Relaxed structures: Ir(111) on CuAlO2(01−12) (delafossite structure)

The metal film is strained to fit the substrate, and the learned potential PET-MAD placed it. DFT then relaxed the substrate's upper half and the film's two nearest planes, with the rest of the film rigid.

The interface (24 Al, 24 Cu, 60 Ir and 48 O atoms), relaxed in r2SCAN+rVV10:
156
Lattice="5.6711 5.8723 0 -11.3422 5.8723 0 0 0 27.844" pbc="T T F"
O -5.672 3.139 5.5
O -2.836 3.139 5.5
O -0.001 3.139 5.5
O 2.835 3.139 5.5
O -5.672 9.011 5.5
O -2.836 9.011 5.5
Cu 0 1.36 6.016
Cu -8.507 7.232 6.016
Cu -5.671 7.232 6.016
Cu -2.836 7.232 6.016
Cu 0 7.232 6.016
Cu 2.835 7.232 6.016
Al -7.089 4.103 6.074
Al -4.254 4.103 6.074
Al -1.418 4.103 6.074
Al 1.417 4.103 6.074
Al -7.089 9.975 6.074
Al -4.254 9.975 6.074
O -8.507 5.404 6.423
O -5.671 5.404 6.423
O -2.836 5.404 6.423
O 0 5.404 6.423
O 2.835 5.404 6.423
O -5.671 11.276 6.423
O -7.089 3.844 7.895
O -4.254 3.844 7.895
O -1.418 3.844 7.895
O 1.418 3.844 7.895
O -7.089 9.716 7.895
O -4.254 9.716 7.895
Al -8.507 5.018 8.34
Al -5.671 5.018 8.34
Al -2.836 5.018 8.34
Al 0 5.018 8.34
Al 2.835 5.018 8.34
Al -5.671 10.89 8.34
Cu -1.418 2.053 8.383
Cu 1.418 2.053 8.383
Cu -7.089 7.926 8.383
Cu -4.253 7.926 8.383
Cu -1.418 7.926 8.383
Cu 1.418 7.926 8.383
O -9.924 6.143 8.871
O -7.089 6.143 8.871
O -4.253 6.143 8.871
O -1.418 6.143 8.871
O 1.418 6.143 8.871
O 4.253 6.143 8.871
O -8.507 4.529 10.205
O -5.671 4.542 10.221
O -2.836 4.55 10.227
O 2.831 4.547 10.216
O -0.001 4.552 10.224
O -5.671 10.403 10.204
Cu -2.825 2.769 10.727
Cu 0.001 2.765 10.695
Al -9.921 5.667 10.706
Al -7.096 5.668 10.724
Al -4.261 5.686 10.741
Al 1.419 5.699 10.736
Al 4.255 5.673 10.712
Cu -8.518 8.628 10.675
Cu -5.675 8.62 10.683
Cu -2.854 8.615 10.674
Cu 0.018 8.626 10.695
Al -1.416 5.696 10.753
O -0.001 0.971 11.162
O -8.51 6.844 11.171
O -5.69 6.853 11.224
O -2.863 6.852 11.228
O 0.021 6.856 11.229
O 2.858 6.857 11.221
O -9.925 5.26 12.585
O -7.126 5.29 12.593
O -4.276 5.294 12.632
O -1.421 5.271 12.626
O 1.433 5.302 12.611
O 4.285 5.273 12.57
Al 0.037 0.593 12.989
Al -8.534 6.496 13.017
Al 2.886 6.43 13.069
Al -5.747 6.467 13.065
Al -2.84 6.517 13.094
Al 0.006 6.508 13.124
Cu -4.183 3.544 13.241
Cu -1.37 3.478 13.194
Cu 1.436 3.528 13.192
O 1.403 1.712 13.394
O -1.407 7.648 13.372
Cu -4.335 9.414 13.385
Cu -7.171 9.513 13.53
O -1.339 1.631 13.582
O -4.37 7.542 13.61
O -7.177 7.594 13.56
O 1.548 7.584 13.581
Cu -1.444 9.545 13.716
Ir -0.889 1.03 15.705
Ir -4.254 4.5 15.744
Ir 2.92 4.899 15.699
Ir -4.9 7.247 15.739
Ir 2.077 7.624 15.729
Ir -7.599 7.985 15.712
Ir -5.743 10.026 15.736
Ir 1.04 2.994 15.757
Ir -1.604 3.756 15.771
Ir -6.883 5.264 15.752
Ir 0.252 5.645 15.769
Ir -9.509 6.031 15.771
Ir -2.325 6.38 15.799
Ir -0.518 8.433 15.805
Ir -3.124 9.293 15.789
Ir -0.492 2.534 17.906
Ir -3.146 3.29 17.892
Ir -5.783 4.085 17.912
Ir 1.417 4.464 17.915
Ir -8.444 4.918 17.934
Ir -3.889 6.055 17.911
Ir 3.254 6.466 17.884
Ir -6.503 6.86 17.884
Ir 0.617 7.224 17.922
Ir -9.17 7.635 17.883
Ir -2.035 8.028 17.933
Ir -4.657 8.823 17.918
Ir -7.288 9.566 17.877
Ir -5.468 11.596 17.884
Ir -1.249 5.241 17.955
Ir 0.611 1.368 20.058
Ir -2.035 2.151 20.058
Ir -4.682 2.934 20.058
Ir 2.502 3.326 20.058
Ir -0.145 4.109 20.058
Ir -2.791 4.892 20.058
Ir 4.392 5.283 20.058
Ir -5.438 5.675 20.058
Ir 1.746 6.066 20.058
Ir -8.084 6.458 20.058
Ir -0.901 6.849 20.058
Ir -3.548 7.632 20.058
Ir -6.194 8.415 20.058
Ir -1.657 9.59 20.058
Ir -4.304 10.373 20.058
Ir -0.901 0.977 22.271
Ir 0.989 2.934 22.271
Ir -1.657 3.717 22.271
Ir -4.304 4.5 22.271
Ir 2.88 4.892 22.271
Ir -6.95 5.283 22.271
Ir 0.233 5.675 22.271
Ir -9.597 6.066 22.271
Ir -2.413 6.458 22.271
Ir -5.06 7.241 22.271
Ir 2.124 7.632 22.271
Ir -7.706 8.024 22.271
Ir -0.523 8.415 22.271
Ir -3.17 9.198 22.271
Ir -5.816 9.981 22.271

The substrate's slab alone (24 Al, 24 Cu and 48 O atoms), relaxed in r2SCAN+rVV10:
96
Lattice="5.6711 5.8723 0 -11.3422 5.8723 0 0 0 27.844" pbc="T T F"
O -5.672 3.139 5.5
O -2.836 3.139 5.5
O -0.001 3.139 5.5
O 2.835 3.139 5.5
O -5.672 9.011 5.5
O -2.836 9.011 5.5
Cu 0 1.36 6.016
Cu -8.507 7.232 6.016
Cu -5.671 7.232 6.016
Cu -2.836 7.232 6.016
Cu 0 7.232 6.016
Cu 2.835 7.232 6.016
Al -7.089 4.103 6.074
Al -4.254 4.103 6.074
Al -1.418 4.103 6.074
Al 1.417 4.103 6.074
Al -7.089 9.975 6.074
Al -4.254 9.975 6.074
O -8.507 5.404 6.423
O -5.671 5.404 6.423
O -2.836 5.404 6.423
O 0 5.404 6.423
O 2.835 5.404 6.423
O -5.671 11.276 6.423
O -7.089 3.844 7.895
O -4.254 3.844 7.895
O -1.418 3.844 7.895
O 1.418 3.844 7.895
O -7.089 9.716 7.895
O -4.254 9.716 7.895
Al -8.507 5.018 8.34
Al -5.671 5.018 8.34
Al -2.836 5.018 8.34
Al 0 5.018 8.34
Al 2.835 5.018 8.34
Al -5.671 10.89 8.34
Cu -1.418 2.053 8.383
Cu 1.418 2.053 8.383
Cu -7.089 7.926 8.383
Cu -4.253 7.926 8.383
Cu -1.418 7.926 8.383
Cu 1.418 7.926 8.383
O -9.924 6.143 8.871
O -7.089 6.143 8.871
O -4.253 6.143 8.871
O -1.418 6.143 8.871
O 1.418 6.143 8.871
O 4.253 6.143 8.871
O -8.507 4.543 10.214
O -5.671 4.543 10.214
O -2.836 4.543 10.214
O 0 4.543 10.214
O 2.835 4.543 10.214
O -5.671 10.415 10.214
Cu -2.836 2.759 10.692
Cu 0 2.759 10.692
Al -9.925 5.667 10.732
Al -7.089 5.667 10.732
Al -4.254 5.667 10.732
Al -1.418 5.667 10.732
Al 1.417 5.667 10.732
Al 4.253 5.667 10.732
Cu -8.507 8.632 10.692
Cu -5.671 8.632 10.692
Cu -2.836 8.632 10.692
Cu 0 8.632 10.692
O 0 0.969 11.175
O -8.507 6.841 11.175
O -5.671 6.842 11.175
O -2.836 6.841 11.175
O 0 6.842 11.175
O 2.835 6.842 11.175
O -9.925 5.286 12.651
O -7.089 5.286 12.651
O -4.254 5.286 12.651
O -1.418 5.286 12.651
O 1.417 5.286 12.651
O 4.253 5.286 12.651
Al 0 0.713 12.998
Al -8.507 6.585 12.998
Al -5.671 6.585 12.998
Al -2.836 6.585 12.998
Al 0 6.585 12.998
Al 2.835 6.586 12.998
Cu -4.254 3.457 13.057
Cu -1.418 3.457 13.057
Cu 1.417 3.457 13.057
Cu -7.089 9.329 13.057
Cu -4.254 9.329 13.057
Cu -1.418 9.329 13.057
O -1.418 1.678 13.571
O 1.417 1.678 13.571
O -7.089 7.55 13.571
O -4.254 7.55 13.571
O -1.418 7.55 13.571
O 1.417 7.55 13.571

The strained film alone (60 Ir atoms), relaxed in r2SCAN+rVV10:
60
Lattice="5.6711 5.8723 0 -11.3422 5.8723 0 0 0 27.844" pbc="T T F"
Ir -0.763 0.922 15.886
Ir 1.128 2.879 15.886
Ir -1.519 3.662 15.886
Ir -4.165 4.445 15.886
Ir 3.018 4.837 15.886
Ir -6.812 5.228 15.886
Ir 0.372 5.62 15.886
Ir -9.458 6.011 15.886
Ir -2.275 6.403 15.886
Ir -4.921 7.186 15.886
Ir 2.262 7.577 15.886
Ir -7.568 7.969 15.886
Ir -0.384 8.36 15.886
Ir -3.031 9.143 15.886
Ir -5.678 9.926 15.886
Ir -0.41 2.492 18.028
Ir -3.056 3.275 18.028
Ir -5.703 4.058 18.028
Ir 1.48 4.45 18.028
Ir -8.349 4.841 18.028
Ir -1.166 5.233 18.028
Ir -3.813 6.016 18.028
Ir 3.371 6.407 18.028
Ir -6.459 6.799 18.028
Ir 0.724 7.19 18.028
Ir -9.106 7.582 18.028
Ir -1.922 7.973 18.028
Ir -4.569 8.756 18.028
Ir -7.215 9.539 18.028
Ir -5.325 11.497 18.028
Ir 0.701 1.317 20.183
Ir -1.946 2.1 20.183
Ir -4.592 2.883 20.183
Ir 2.591 3.275 20.183
Ir -0.055 4.058 20.183
Ir -2.702 4.841 20.183
Ir 4.482 5.232 20.183
Ir -5.348 5.624 20.183
Ir 1.835 6.015 20.183
Ir -7.995 6.407 20.183
Ir -0.812 6.798 20.183
Ir -3.458 7.581 20.183
Ir -6.105 8.364 20.183
Ir -1.568 9.539 20.183
Ir -4.214 10.322 20.183
Ir -0.812 0.926 22.397
Ir 1.079 2.883 22.397
Ir -1.568 3.666 22.397
Ir -4.214 4.449 22.397
Ir 2.969 4.841 22.397
Ir -6.861 5.232 22.397
Ir 0.323 5.624 22.397
Ir -9.507 6.015 22.397
Ir -2.324 6.407 22.397
Ir -4.97 7.19 22.397
Ir 2.213 7.581 22.397
Ir -7.617 7.973 22.397
Ir -0.433 8.364 22.397
Ir -3.08 9.147 22.397
Ir -5.727 9.93 22.397
